Relaxed surfaces of ZnCu17P9 (I-4m2)

Miller indices refer to the conventional cell with roughly a = 11.5 Å, c = 5.4 Å. A slab's termination, or an adsorbate's site, needn't be the most stable one. Unless it was free, the lattice is the bulk crystal's, which may come from another functional.

A (301) slab (51 Cu, 27 P and 3 Zn atoms), relaxed in r2SCAN with the first 27 atoms held:
81
Lattice="11.5898 0 0 5.7949 10.0403 0 0 0 22.0459" pbc="T T F"
Cu 3.891 2.218 10.229
Cu 7.699 2.218 10.229
Cu 11.59 2.232 10.239
Cu 9.641 5.589 10.225
Cu 13.539 5.589 10.225
Cu 11.59 8.956 10.226
Cu 5.795 5.577 10.272
Cu 7.744 8.915 10.253
Cu 15.436 8.915 10.253
P 3.865 0.002 11.026
P 7.725 0.002 11.026
P 1.972 3.329 11.014
P 5.795 3.348 11.028
P 9.618 3.329 11.014
P 3.865 6.694 11.029
P 7.725 6.694 11.029
P 11.59 6.736 11.008
P 5.795 10.037 11.074
Cu 1.934 1.116 11.818
Cu 5.795 1.111 11.81
Cu 9.656 1.116 11.818
Cu 3.865 4.47 11.821
Cu 7.725 4.47 11.821
Zn 11.59 4.464 11.816
Cu 5.795 7.803 11.813
Cu 9.656 7.812 11.815
Cu 13.523 7.812 11.815
Cu 1.936 1.119 7.506
Cu 5.795 1.116 7.507
Cu 9.654 1.119 7.506
Cu 3.864 4.466 7.544
Cu 7.726 4.466 7.544
Cu 5.795 7.806 7.502
Cu 9.676 7.805 7.533
Cu 13.504 7.805 7.533
Cu 11.59 4.48 7.57
P 11.59 2.249 7.749
P 7.745 8.914 7.763
P 15.435 8.914 7.763
P 3.873 2.233 7.859
P 7.717 2.233 7.859
P 5.795 5.578 7.883
P 9.646 5.581 7.866
P 13.533 5.581 7.866
P 11.59 8.941 7.867
Cu 3.848 0.006 8.67
Cu 7.742 0.006 8.67
Zn 11.59 0.003 8.705
Cu 1.926 3.334 8.665
Cu 5.795 3.348 8.672
Cu 9.664 3.334 8.665
Cu 3.872 6.709 8.675
Cu 7.718 6.709 8.675
Cu 11.59 6.695 8.664
Cu 3.858 0.004 13.35
Cu 7.732 0.004 13.35
Cu 1.958 3.336 13.392
Cu 9.632 3.336 13.392
Cu 5.795 3.37 13.38
Cu 3.889 6.677 13.384
Cu 7.7 6.677 13.384
Cu 11.59 6.718 13.358
Cu 5.795 10.035 13.422
P 1.938 1.118 14.198
P 5.795 1.128 14.224
P 9.652 1.118 14.198
P 3.874 4.459 14.212
P 7.716 4.459 14.212
P 5.795 7.795 14.203
P 9.644 7.803 14.223
P 13.536 7.803 14.223
P 11.59 4.458 14.277
Cu 3.867 2.225 14.525
Cu 7.723 2.225 14.525
Cu 11.59 2.229 14.486
Cu 9.659 5.577 14.463
Cu 13.52 5.577 14.463
Cu 7.727 8.926 14.491
Cu 15.453 8.926 14.491
Cu 5.795 5.576 14.595
Zn 11.59 8.926 14.811

A (301) slab (51 Cu, 27 P and 3 Zn atoms), relaxed in r2SCAN with the first 45 atoms held:
81
Lattice="11.5898 0 0 5.7949 10.0403 0 0 0 22.0459" pbc="T T F"
Cu 1.936 1.119 6.256
Cu 5.795 1.116 6.257
Cu 9.654 1.119 6.256
Cu 3.864 4.466 6.294
Cu 7.726 4.466 6.294
Cu 11.59 4.48 6.32
Cu 5.795 7.806 6.252
Cu 9.676 7.805 6.283
Cu 13.504 7.805 6.283
P 11.59 2.249 6.499
P 7.745 8.914 6.513
P 15.435 8.914 6.513
P 3.873 2.233 6.609
P 7.717 2.233 6.609
P 5.795 5.578 6.633
P 9.646 5.581 6.616
P 13.533 5.581 6.616
P 11.59 8.941 6.617
Cu 3.848 0.006 7.42
Cu 7.742 0.006 7.42
Cu 1.926 3.334 7.415
Cu 5.795 3.348 7.422
Cu 9.664 3.334 7.415
Cu 3.872 6.709 7.425
Cu 7.718 6.709 7.425
Cu 11.59 6.695 7.414
Zn 11.59 0.003 7.455
Cu 3.891 2.218 8.979
Cu 7.699 2.218 8.979
Cu 11.59 2.232 8.989
Cu 5.795 5.577 9.022
Cu 9.641 5.589 8.975
Cu 13.539 5.589 8.975
Cu 7.744 8.915 9.003
Cu 15.436 8.915 9.003
Cu 11.59 8.956 8.976
P 3.865 0.002 9.776
P 7.725 0.002 9.776
P 1.972 3.329 9.764
P 5.795 3.348 9.778
P 9.618 3.329 9.764
P 3.865 6.694 9.779
P 7.725 6.694 9.779
P 11.59 6.736 9.758
P 5.795 10.037 9.824
Cu 1.937 1.114 10.628
Cu 9.653 1.114 10.628
Cu 5.795 7.801 10.64
Cu 5.795 1.101 10.653
Cu 3.859 4.475 10.651
Cu 7.731 4.475 10.651
Zn 11.59 4.467 10.68
Cu 9.659 7.812 10.656
Cu 13.521 7.812 10.656
Cu 3.856 0.005 12.111
Cu 7.734 0.005 12.111
Cu 1.955 3.336 12.147
Cu 9.635 3.336 12.147
Cu 5.795 3.373 12.134
Cu 3.889 6.68 12.141
Cu 7.7 6.68 12.141
Cu 11.59 6.72 12.119
Cu 5.795 10.038 12.173
P 1.936 1.12 12.988
P 5.795 1.13 13.029
P 9.654 1.12 12.988
P 3.873 4.461 13.012
P 7.717 4.461 13.012
P 5.795 7.798 13.007
P 9.643 7.805 13.029
P 13.537 7.805 13.029
P 11.59 4.456 13.114
Cu 9.659 5.578 13.228
Cu 13.52 5.578 13.228
Cu 3.865 2.226 13.287
Cu 7.725 2.226 13.287
Cu 11.59 2.227 13.269
Cu 7.725 8.93 13.261
Cu 15.455 8.93 13.261
Cu 5.795 5.577 13.365
Zn 11.59 8.928 13.593

A (301) slab (51 Cu, 27 P and 3 Zn atoms), relaxed in r2SCAN with the first 45 atoms held:
81
Lattice="11.5898 0 0 5.7949 10.0403 0 0 0 22.0459" pbc="T T F"
Zn 11.59 8.926 5.985
Cu 5.795 5.576 6.201
Cu 3.867 2.225 6.271
Cu 7.723 2.225 6.271
Cu 11.59 2.229 6.31
Cu 9.659 5.577 6.333
Cu 13.52 5.577 6.333
Cu 7.727 8.926 6.305
Cu 15.453 8.926 6.305
P 11.59 4.458 6.519
P 1.938 1.118 6.598
P 5.795 1.128 6.572
P 9.652 1.118 6.598
P 3.874 4.459 6.583
P 7.716 4.459 6.583
P 5.795 7.795 6.593
P 9.644 7.803 6.573
P 13.536 7.803 6.573
Cu 3.858 0.004 7.446
Cu 7.732 0.004 7.446
Cu 1.958 3.336 7.404
Cu 9.632 3.336 7.404
Cu 5.795 3.37 7.416
Cu 3.889 6.677 7.412
Cu 7.7 6.677 7.412
Cu 11.59 6.718 7.438
Cu 5.795 10.035 7.374
Cu 1.934 1.116 8.978
Cu 5.795 1.111 8.986
Cu 9.656 1.116 8.978
Cu 3.865 4.47 8.975
Cu 7.725 4.47 8.975
Zn 11.59 4.464 8.98
Cu 5.795 7.803 8.983
Cu 9.656 7.812 8.981
Cu 13.523 7.812 8.981
P 5.795 10.037 9.722
P 3.865 0.002 9.769
P 7.725 0.002 9.769
P 1.972 3.329 9.781
P 5.795 3.348 9.768
P 9.618 3.329 9.781
P 3.865 6.694 9.767
P 7.725 6.694 9.767
P 11.59 6.736 9.788
Cu 3.885 2.213 10.629
Cu 7.705 2.213 10.629
Cu 5.795 5.579 10.619
Cu 9.633 5.591 10.627
Cu 13.547 5.591 10.627
Cu 11.59 8.959 10.615
Cu 11.59 2.231 10.691
Cu 7.751 8.917 10.662
Cu 15.428 8.917 10.662
Cu 3.85 0.007 12.134
Cu 7.74 0.007 12.134
Zn 11.59 0.002 12.105
Cu 1.928 3.335 12.136
Cu 5.795 3.35 12.127
Cu 9.662 3.335 12.136
Cu 3.875 6.706 12.129
Cu 7.715 6.706 12.129
Cu 11.59 6.693 12.129
P 3.874 2.234 12.978
P 7.716 2.234 12.978
P 5.795 5.577 12.977
P 9.648 5.582 12.967
P 13.532 5.582 12.967
P 11.59 8.94 12.959
P 11.59 2.249 13.117
P 7.744 8.915 13.091
P 15.436 8.915 13.091
Cu 11.59 4.481 13.239
Cu 1.938 1.12 13.306
Cu 5.795 1.115 13.301
Cu 9.652 1.12 13.306
Cu 3.862 4.465 13.265
Cu 7.728 4.465 13.265
Cu 5.795 7.806 13.312
Cu 9.677 7.805 13.272
Cu 13.503 7.805 13.272

A (301) slab with H2O added as an adsorbate (51 Cu, 2 H, 1 O, 27 P and 3 Zn atoms), relaxed in r2SCAN with the first 45 atoms held:
84
Lattice="11.5898 0 0 5.7949 10.0403 0 0 0 22.0459" pbc="T T F"
Cu 1.936 1.119 6.256
Cu 5.795 1.116 6.257
Cu 9.654 1.119 6.256
Cu 3.864 4.466 6.294
Cu 7.726 4.466 6.294
Cu 11.59 4.48 6.32
Cu 5.795 7.806 6.252
Cu 9.676 7.805 6.283
Cu 13.504 7.805 6.283
P 11.59 2.249 6.499
P 7.745 8.914 6.513
P 15.435 8.914 6.513
P 3.873 2.233 6.609
P 7.717 2.233 6.609
P 5.795 5.578 6.633
P 9.646 5.581 6.616
P 13.533 5.581 6.616
P 11.59 8.941 6.617
Cu 3.848 0.006 7.42
Cu 7.742 0.006 7.42
Cu 1.926 3.334 7.415
Cu 5.795 3.348 7.422
Cu 9.664 3.334 7.415
Cu 3.872 6.709 7.425
Cu 7.718 6.709 7.425
Cu 11.59 6.695 7.414
Zn 11.59 0.003 7.455
Cu 3.891 2.218 8.979
Cu 7.699 2.218 8.979
Cu 11.59 2.232 8.989
Cu 5.795 5.577 9.022
Cu 9.641 5.589 8.975
Cu 13.539 5.589 8.975
Cu 7.744 8.915 9.003
Cu 15.436 8.915 9.003
Cu 11.59 8.956 8.976
P 3.865 0.002 9.776
P 7.725 0.002 9.776
P 1.972 3.329 9.764
P 5.795 3.348 9.778
P 9.618 3.329 9.764
P 3.865 6.694 9.779
P 7.725 6.694 9.779
P 11.59 6.736 9.758
P 5.795 10.037 9.824
Cu 1.936 1.113 10.648
Cu 5.795 1.097 10.646
Cu 9.654 1.113 10.648
Cu 9.656 7.813 10.634
Cu 13.524 7.813 10.634
Cu 3.861 4.476 10.662
Cu 7.729 4.476 10.662
Zn 11.59 4.473 10.713
Cu 5.795 7.799 10.655
Cu 1.953 3.329 12.14
Cu 9.637 3.329 12.14
Cu 5.795 3.368 12.138
Cu 3.888 6.681 12.142
Cu 7.701 6.681 12.142
Cu 11.59 6.772 12.127
Cu 9.668 10.037 12.121
Cu 13.512 10.037 12.121
Cu 11.59 0.005 12.166
P 1.935 1.121 13.013
P 5.795 1.111 13.009
P 9.655 1.121 13.013
P 3.868 4.459 13.028
P 7.721 4.459 13.028
P 5.795 7.8 13.031
P 9.647 7.809 12.991
P 13.533 7.809 12.991
P 11.59 4.454 13.169
Cu 9.666 5.58 13.201
Cu 13.514 5.58 13.201
Cu 7.727 8.93 13.248
Cu 15.452 8.93 13.249
Cu 3.871 2.223 13.28
Cu 7.719 2.223 13.28
Cu 11.59 2.225 13.28
Cu 5.795 5.575 13.352
Zn 11.59 8.936 13.765
O 11.588 8.408 15.835
H 10.815 7.839 15.948
H 12.354 7.83 15.947

A (301) slab with H2O added as an adsorbate (51 Cu, 2 H, 1 O, 27 P and 3 Zn atoms), relaxed in r2SCAN with the first 45 atoms held:
84
Lattice="11.5898 0 0 5.7949 10.0403 0 0 0 22.0459" pbc="T T F"
Zn 11.59 8.926 5.985
Cu 5.795 5.576 6.201
Cu 3.867 2.225 6.271
Cu 7.723 2.225 6.271
Cu 11.59 2.229 6.31
Cu 9.659 5.577 6.333
Cu 13.52 5.577 6.333
Cu 7.727 8.926 6.305
Cu 15.453 8.926 6.305
P 11.59 4.458 6.519
P 1.938 1.118 6.598
P 5.795 1.128 6.572
P 9.652 1.118 6.598
P 3.874 4.459 6.583
P 7.716 4.459 6.583
P 5.795 7.795 6.593
P 9.644 7.803 6.573
P 13.536 7.803 6.573
Cu 3.858 0.004 7.446
Cu 7.732 0.004 7.446
Cu 1.958 3.336 7.404
Cu 9.632 3.336 7.404
Cu 5.795 3.37 7.416
Cu 3.889 6.677 7.412
Cu 7.7 6.677 7.412
Cu 11.59 6.718 7.438
Cu 5.795 10.035 7.374
Cu 1.934 1.116 8.978
Cu 5.795 1.111 8.986
Cu 9.656 1.116 8.978
Cu 3.865 4.47 8.975
Cu 7.725 4.47 8.975
Zn 11.59 4.464 8.98
Cu 5.795 7.803 8.983
Cu 9.656 7.812 8.981
Cu 13.523 7.812 8.981
P 5.795 10.037 9.722
P 3.865 0.002 9.769
P 7.725 0.002 9.769
P 1.972 3.329 9.781
P 5.795 3.348 9.768
P 9.618 3.329 9.781
P 3.865 6.694 9.767
P 7.725 6.694 9.767
P 11.59 6.736 9.788
Cu 3.886 2.214 10.614
Cu 7.706 2.215 10.613
Cu 5.795 5.578 10.627
Cu 9.632 5.591 10.647
Cu 13.547 5.591 10.644
Cu 11.59 8.957 10.602
Cu 11.591 2.233 10.705
Cu 7.758 8.917 10.675
Cu 15.419 8.918 10.686
Cu 3.89 0.031 12.14
Cu 7.695 0.034 12.136
Cu 1.933 3.332 12.136
Cu 5.795 3.304 12.137
Cu 9.664 3.336 12.132
Cu 3.881 6.706 12.127
Cu 7.711 6.708 12.127
Cu 11.59 6.69 12.127
Zn 5.795 10.031 12.101
P 11.589 8.96 12.941
P 3.892 2.221 12.955
P 7.704 2.225 12.956
P 5.795 5.58 12.985
P 9.648 5.582 12.996
P 13.535 5.582 12.991
P 11.59 2.242 13.143
P 7.741 8.914 13.111
P 15.44 8.914 13.131
Cu 7.723 4.457 13.238
Cu 11.593 4.476 13.229
Cu 9.679 7.814 13.242
Cu 13.502 7.816 13.23
Cu 1.946 1.117 13.287
Cu 9.644 1.116 13.273
Cu 3.869 4.455 13.252
Cu 5.796 7.803 13.337
Cu 5.78 1.123 13.627
O 6.128 0.929 15.77
H 6.997 1.32 15.919
H 12.044 10.025 15.922

A (301) slab with NH3 added as an adsorbate (51 Cu, 3 H, 1 N, 27 P and 3 Zn atoms), relaxed in r2SCAN with the first 45 atoms held:
85
Lattice="11.5898 0 0 5.7949 10.0403 0 0 0 22.0459" pbc="T T F"
Cu 1.936 1.119 6.256
Cu 5.795 1.116 6.257
Cu 9.654 1.119 6.256
Cu 3.864 4.466 6.294
Cu 7.726 4.466 6.294
Cu 11.59 4.48 6.32
Cu 5.795 7.806 6.252
Cu 9.676 7.805 6.283
Cu 13.504 7.805 6.283
P 11.59 2.249 6.499
P 7.745 8.914 6.513
P 15.435 8.914 6.513
P 3.873 2.233 6.609
P 7.717 2.233 6.609
P 5.795 5.578 6.633
P 9.646 5.581 6.616
P 13.533 5.581 6.616
P 11.59 8.941 6.617
Cu 3.848 0.006 7.42
Cu 7.742 0.006 7.42
Cu 1.926 3.334 7.415
Cu 5.795 3.348 7.422
Cu 9.664 3.334 7.415
Cu 3.872 6.709 7.425
Cu 7.718 6.709 7.425
Cu 11.59 6.695 7.414
Zn 11.59 0.003 7.455
Cu 3.891 2.218 8.979
Cu 7.699 2.218 8.979
Cu 11.59 2.232 8.989
Cu 5.795 5.577 9.022
Cu 9.641 5.589 8.975
Cu 13.539 5.589 8.975
Cu 7.744 8.915 9.003
Cu 15.436 8.915 9.003
Cu 11.59 8.956 8.976
P 3.865 0.002 9.776
P 7.725 0.002 9.776
P 1.972 3.329 9.764
P 5.795 3.348 9.778
P 9.618 3.329 9.764
P 3.865 6.694 9.779
P 7.725 6.694 9.779
P 11.59 6.736 9.758
P 5.795 10.037 9.824
Cu 5.795 1.101 10.627
Cu 9.657 7.813 10.628
Cu 13.523 7.814 10.629
Cu 1.936 1.112 10.661
Cu 9.653 1.112 10.661
Cu 3.862 4.476 10.666
Cu 7.728 4.476 10.667
Zn 11.59 4.472 10.712
Cu 5.795 7.8 10.66
Cu 1.949 3.329 12.138
Cu 9.64 3.329 12.138
Cu 5.795 3.369 12.137
Cu 3.885 6.683 12.143
Cu 7.703 6.682 12.143
Cu 11.59 6.775 12.132
Cu 9.679 10.028 12.124
Cu 13.5 10.028 12.125
Cu 11.59 0.006 12.162
P 1.934 1.12 13.034
P 5.795 1.112 12.982
P 9.656 1.12 13.034
P 3.866 4.459 13.035
P 7.723 4.459 13.036
P 5.795 7.802 13.04
P 9.653 7.811 12.982
P 13.527 7.811 12.982
P 11.589 4.453 13.167
Cu 9.666 5.581 13.201
Cu 13.513 5.581 13.202
Cu 7.73 8.929 13.241
Cu 15.449 8.929 13.243
Cu 3.871 2.221 13.263
Cu 7.719 2.221 13.264
Cu 11.59 2.226 13.279
Cu 5.794 5.575 13.342
Zn 11.59 8.926 13.804
N 11.595 8.88 15.879
H 11.594 7.922 16.21
H 10.777 9.345 16.258
H 12.419 9.34 16.251

A (301) slab with NH3 added as an adsorbate (51 Cu, 3 H, 1 N, 27 P and 3 Zn atoms), relaxed in r2SCAN with the first 45 atoms held:
85
Lattice="11.5898 0 0 5.7949 10.0403 0 0 0 22.0459" pbc="T T F"
Zn 11.59 8.926 5.985
Cu 5.795 5.576 6.201
Cu 3.867 2.225 6.271
Cu 7.723 2.225 6.271
Cu 11.59 2.229 6.31
Cu 9.659 5.577 6.333
Cu 13.52 5.577 6.333
Cu 7.727 8.926 6.305
Cu 15.453 8.926 6.305
P 11.59 4.458 6.519
P 1.938 1.118 6.598
P 5.795 1.128 6.572
P 9.652 1.118 6.598
P 3.874 4.459 6.583
P 7.716 4.459 6.583
P 5.795 7.795 6.593
P 9.644 7.803 6.573
P 13.536 7.803 6.573
Cu 3.858 0.004 7.446
Cu 7.732 0.004 7.446
Cu 1.958 3.336 7.404
Cu 9.632 3.336 7.404
Cu 5.795 3.37 7.416
Cu 3.889 6.677 7.412
Cu 7.7 6.677 7.412
Cu 11.59 6.718 7.438
Cu 5.795 10.035 7.374
Cu 1.934 1.116 8.978
Cu 5.795 1.111 8.986
Cu 9.656 1.116 8.978
Cu 3.865 4.47 8.975
Cu 7.725 4.47 8.975
Zn 11.59 4.464 8.98
Cu 5.795 7.803 8.983
Cu 9.656 7.812 8.981
Cu 13.523 7.812 8.981
P 5.795 10.037 9.722
P 3.865 0.002 9.769
P 7.725 0.002 9.769
P 1.972 3.329 9.781
P 5.795 3.348 9.768
P 9.618 3.329 9.781
P 3.865 6.694 9.767
P 7.725 6.694 9.767
P 11.59 6.736 9.788
Cu 3.884 2.216 10.608
Cu 7.706 2.216 10.607
Cu 5.795 5.577 10.636
Cu 11.59 8.955 10.597
Cu 11.59 2.233 10.707
Cu 9.632 5.591 10.651
Cu 13.548 5.591 10.651
Cu 7.762 8.918 10.687
Cu 15.419 8.919 10.687
Cu 3.908 0.041 12.133
Cu 7.683 0.04 12.132
Cu 1.932 3.332 12.133
Cu 5.795 3.287 12.131
Cu 9.658 3.333 12.132
Cu 3.882 6.71 12.126
Cu 7.709 6.709 12.126
Cu 11.591 6.696 12.127
Zn 5.796 10.026 12.1
P 11.59 8.972 12.94
P 3.896 2.219 12.955
P 7.695 2.219 12.953
P 5.795 5.581 12.999
P 9.646 5.585 13.002
P 13.534 5.585 13.002
P 11.591 2.241 13.149
P 7.739 8.913 13.134
P 15.442 8.913 13.133
Cu 3.871 4.453 13.222
Cu 7.72 4.453 13.223
Cu 11.59 4.476 13.21
Cu 9.68 7.822 13.219
Cu 13.501 7.821 13.221
Cu 1.949 1.114 13.264
Cu 9.642 1.114 13.261
Cu 5.795 7.803 13.341
Cu 5.797 1.114 13.719
N 5.801 1.121 15.785
H 5.815 2.067 16.148
H 6.613 0.638 16.152
H 4.976 0.661 16.154

A (301) slab with NH3 added as an adsorbate (51 Cu, 3 H, 1 N, 27 P and 3 Zn atoms), relaxed in r2SCAN with the first 45 atoms held:
85
Lattice="11.5898 0 0 5.7949 10.0403 0 0 0 22.0459" pbc="T T F"
Cu 1.936 1.119 6.256
Cu 5.795 1.116 6.257
Cu 9.654 1.119 6.256
Cu 3.864 4.466 6.294
Cu 7.726 4.466 6.294
Cu 11.59 4.48 6.32
Cu 5.795 7.806 6.252
Cu 9.676 7.805 6.283
Cu 13.504 7.805 6.283
P 11.59 2.249 6.499
P 7.745 8.914 6.513
P 15.435 8.914 6.513
P 3.873 2.233 6.609
P 7.717 2.233 6.609
P 5.795 5.578 6.633
P 9.646 5.581 6.616
P 13.533 5.581 6.616
P 11.59 8.941 6.617
Cu 3.848 0.006 7.42
Cu 7.742 0.006 7.42
Cu 1.926 3.334 7.415
Cu 5.795 3.348 7.422
Cu 9.664 3.334 7.415
Cu 3.872 6.709 7.425
Cu 7.718 6.709 7.425
Cu 11.59 6.695 7.414
Zn 11.59 0.003 7.455
Cu 3.891 2.218 8.979
Cu 7.699 2.218 8.979
Cu 11.59 2.232 8.989
Cu 5.795 5.577 9.022
Cu 9.641 5.589 8.975
Cu 13.539 5.589 8.975
Cu 7.744 8.915 9.003
Cu 15.436 8.915 9.003
Cu 11.59 8.956 8.976
P 3.865 0.002 9.776
P 7.725 0.002 9.776
P 1.972 3.329 9.764
P 5.795 3.348 9.778
P 9.618 3.329 9.764
P 3.865 6.694 9.779
P 7.725 6.694 9.779
P 11.59 6.736 9.758
P 5.795 10.037 9.824
Cu 1.935 1.113 10.65
Cu 9.655 1.113 10.65
Cu 3.857 4.472 10.629
Cu 7.733 4.471 10.629
Cu 5.795 7.805 10.615
Cu 5.795 1.106 10.67
Zn 11.59 4.467 10.691
Cu 9.653 7.809 10.677
Cu 13.527 7.808 10.677
Cu 3.862 0.001 12.108
Cu 7.728 0.001 12.108
Cu 1.954 3.334 12.144
Cu 9.636 3.334 12.145
Cu 5.795 3.443 12.137
Cu 3.948 6.642 12.144
Cu 7.642 6.643 12.143
Cu 11.59 6.73 12.113
Cu 5.795 10.039 12.169
P 1.938 1.117 13.02
P 9.652 1.117 13.02
P 3.891 4.472 12.988
P 7.699 4.472 12.988
P 5.795 7.775 12.98
P 5.795 1.124 13.055
P 11.59 4.46 13.14
P 9.646 7.803 13.059
P 13.534 7.803 13.06
Cu 3.877 2.236 13.24
Cu 7.713 2.236 13.24
Cu 9.649 5.579 13.19
Cu 13.531 5.579 13.19
Cu 7.722 8.914 13.215
Cu 15.457 8.914 13.215
Cu 11.59 2.227 13.26
Zn 11.59 8.926 13.603
Cu 5.796 5.581 13.745
N 5.786 5.568 15.81
H 5.82 4.621 16.168
H 4.947 6.005 16.173
H 6.583 6.069 16.185
